Relaxed structures: Pm-3m KZnF3(110) on P42/mnm ZnF2(100)

2 cells of KZnF3(110) on 3 of ZnF2(100), with [1-10] along [01-1]; the film is strained by +0.5% and −4.9% in the plane and +2.1% along its normal. The learned potential PET-MAD placed the film on the substrate, for up to three pairs of terminations. DFT then relaxed up to 6 Å on each side of the interface, with the rest of the substrate held and the rest of the film rigid, and the same atoms of each slab alone.

The interface (90 F, 14 K and 38 Zn atoms), relaxed in r2SCAN+rVV10:
142
Lattice="3.132 4.683 0 -6.264 4.683 0 0 0 53.76" pbc="T T F"
F -0.003 1.724 7.425
F -3.135 6.407 7.425
F -0.003 6.407 7.425
Zn -1.568 2.306 8.399
Zn -4.7 6.989 8.399
Zn -1.568 6.989 8.399
F -3.133 3.37 9.275
F -0.001 3.37 9.275
F -3.133 8.053 9.275
F -4.697 5.656 9.889
F -1.565 5.656 9.889
F 1.568 5.656 9.889
Zn 0.001 0.006 10.773
Zn -3.131 4.689 10.773
Zn 0.001 4.689 10.773
F -4.696 3.748 11.677
F -1.564 3.747 11.677
F 1.568 3.747 11.677
F 0 1.41 12.211
F -3.132 6.093 12.211
F 0 6.093 12.211
Zn -1.566 2.341 13.118
Zn 1.566 2.341 13.118
Zn -1.566 7.024 13.118
F -3.132 3.265 14.041
F 0 3.265 14.041
F -3.132 7.948 14.041
F -4.698 5.606 14.536
F -1.566 5.606 14.536
F 1.566 5.606 14.536
Zn 0 0 15.46
Zn -3.132 4.683 15.46
Zn 0 4.683 15.46
F -4.698 3.76 16.383
F -1.566 3.759 16.383
F 1.566 3.759 16.383
F 0 1.418 16.878
F -3.132 6.101 16.878
F 0 6.101 16.878
Zn -1.566 2.341 17.801
Zn 1.566 2.341 17.801
Zn -1.566 7.024 17.801
F -3.132 3.265 18.724
F 0 3.265 18.724
F -3.132 7.948 18.724
F -4.698 5.606 19.219
F -1.566 5.606 19.219
F 1.566 5.606 19.219
Zn 0 0 20.142
Zn -3.132 4.683 20.142
Zn 0 4.683 20.142
F -4.687 3.731 21.048
F 1.563 3.746 21.039
F -1.572 3.769 21.052
F -0.008 1.417 21.56
F -3.137 6.052 21.586
F 0.015 6.097 21.601
Zn 1.542 2.333 22.484
Zn -1.563 2.409 22.488
Zn -1.552 6.985 22.474
F -0.01 3.391 23.305
F -3.108 7.937 23.271
F -3.155 3.277 23.504
F -4.738 5.597 23.918
F 1.65 5.743 23.918
F -1.581 5.643 24.005
Zn -3.155 9.304 24.689
Zn 0.045 4.757 24.819
Zn -3.148 4.671 24.918
F 1.585 3.677 25.418
F -4.937 3.835 25.906
F -1.457 3.853 25.925
F -3.497 5.931 26.356
F 0.427 5.961 26.356
F -0.02 1.344 27.28
Zn -1.639 2.502 27.509
Zn -4.655 4.917 27.643
K 1.56 3.669 27.836
K -1.553 6.089 27.867
F -3.171 3.649 27.99
F -0.73 3.648 29.025
F 0.898 5.989 29.131
F -2.439 8.465 29.086
F -4.02 6.102 29.154
Zn -0.001 4.862 30.537
F -1.569 6.048 30.541
K -0.019 1.375 30.602
K -3.121 3.694 30.593
Zn -3.139 7.234 30.574
F 1.549 3.694 30.658
F -0.788 3.708 32.015
F -3.92 6.049 32.015
F 0.778 6.049 32.015
F -2.354 8.39 32.015
F -0.005 1.366 33.471
Zn -1.571 2.537 33.471
F -3.137 3.708 33.471
K 1.561 3.708 33.471
Zn -4.703 4.878 33.471
K -1.571 6.049 33.471
F -0.788 3.708 34.928
F -3.92 6.049 34.928
F 0.778 6.049 34.928
F -2.354 8.39 34.928
K -0.005 1.366 36.385
K -3.137 3.708 36.385
F 1.561 3.708 36.385
Zn -0.005 4.878 36.385
F -1.571 6.049 36.385
Zn -3.137 7.22 36.385
F -0.788 3.708 37.842
F -3.92 6.049 37.842
F 0.778 6.049 37.842
F -2.354 8.39 37.842
F -0.005 1.366 39.299
Zn -1.571 2.537 39.299
F -3.137 3.708 39.299
K 1.561 3.708 39.299
Zn -4.703 4.878 39.299
K -1.571 6.049 39.299
F -0.788 3.708 40.755
F -3.92 6.049 40.755
F 0.778 6.049 40.755
F -2.354 8.39 40.755
K 0.021 1.392 42.185
K -3.111 3.734 42.185
F 1.551 3.696 42.213
Zn -0.006 4.881 42.216
F -1.581 6.037 42.213
Zn -3.138 7.222 42.216
F 0.843 6.15 43.525
F -2.289 8.491 43.525
F -0.742 3.786 43.777
F -3.874 6.128 43.777
Zn -1.605 2.522 45.078
Zn -4.737 4.863 45.078
F 0.185 1.649 45.215
K 1.591 3.879 45.186
F -2.948 3.991 45.215
K -1.541 6.22 45.186
F 0.727 6.033 46.303
F -2.405 8.375 46.303

The strained slab of Pm-3m KZnF3(110) alone (42 F, 14 K and 14 Zn atoms), relaxed in r2SCAN+rVV10:
70
Lattice="3.132 4.683 0 -6.264 4.683 0 0 0 33.6" pbc="T T F"
F 0.718 6.03 6.899
F -2.412 8.371 6.899
F 0.18 1.639 7.969
K 1.589 3.874 7.979
F -2.952 3.981 7.974
K -1.543 6.216 7.984
Zn -1.602 2.519 8.112
Zn -4.735 4.861 8.113
F -0.735 3.789 9.402
F -3.869 6.133 9.402
F 0.851 6.153 9.67
F -2.282 8.494 9.671
K 0.026 1.39 11.006
K -3.105 3.731 11.004
F 1.552 3.695 10.977
Zn -0.002 4.882 10.968
F -1.581 6.035 10.974
Zn -3.134 7.224 10.968
F -0.781 3.71 12.431
F -3.913 6.051 12.431
F 0.785 6.051 12.431
F -2.347 8.393 12.431
F 0.002 1.368 13.888
Zn -1.564 2.539 13.888
F -3.13 3.71 13.888
K 1.568 3.71 13.888
Zn -4.696 4.88 13.888
K -1.564 6.051 13.888
F -0.781 3.71 15.345
F -3.913 6.051 15.345
F 0.785 6.051 15.345
F -2.347 8.393 15.345
K 0.002 1.368 16.802
K -3.13 3.71 16.802
F 1.568 3.71 16.802
Zn 0.002 4.88 16.802
F -1.564 6.051 16.802
Zn -3.13 7.222 16.802
F -0.781 3.71 18.258
F -3.913 6.051 18.258
F 0.785 6.051 18.258
F -2.347 8.393 18.258
F 0.002 1.368 19.715
Zn -1.564 2.539 19.715
F -3.13 3.71 19.715
K 1.568 3.71 19.715
Zn -4.696 4.88 19.715
K -1.564 6.051 19.715
F -0.781 3.71 21.172
F -3.913 6.051 21.172
F 0.785 6.051 21.172
F -2.347 8.393 21.172
K 0.028 1.394 22.602
K -3.104 3.736 22.602
F 1.557 3.698 22.63
Zn 0.001 4.883 22.633
F -1.575 6.04 22.63
Zn -3.131 7.225 22.633
F 0.85 6.152 23.941
F -2.283 8.494 23.941
F -0.735 3.788 24.194
F -3.867 6.13 24.194
Zn -1.598 2.524 25.495
Zn -4.73 4.865 25.495
F 0.191 1.651 25.631
K 1.597 3.881 25.603
F -2.941 3.993 25.631
K -1.535 6.222 25.603
F 0.734 6.035 26.719
F -2.398 8.377 26.719
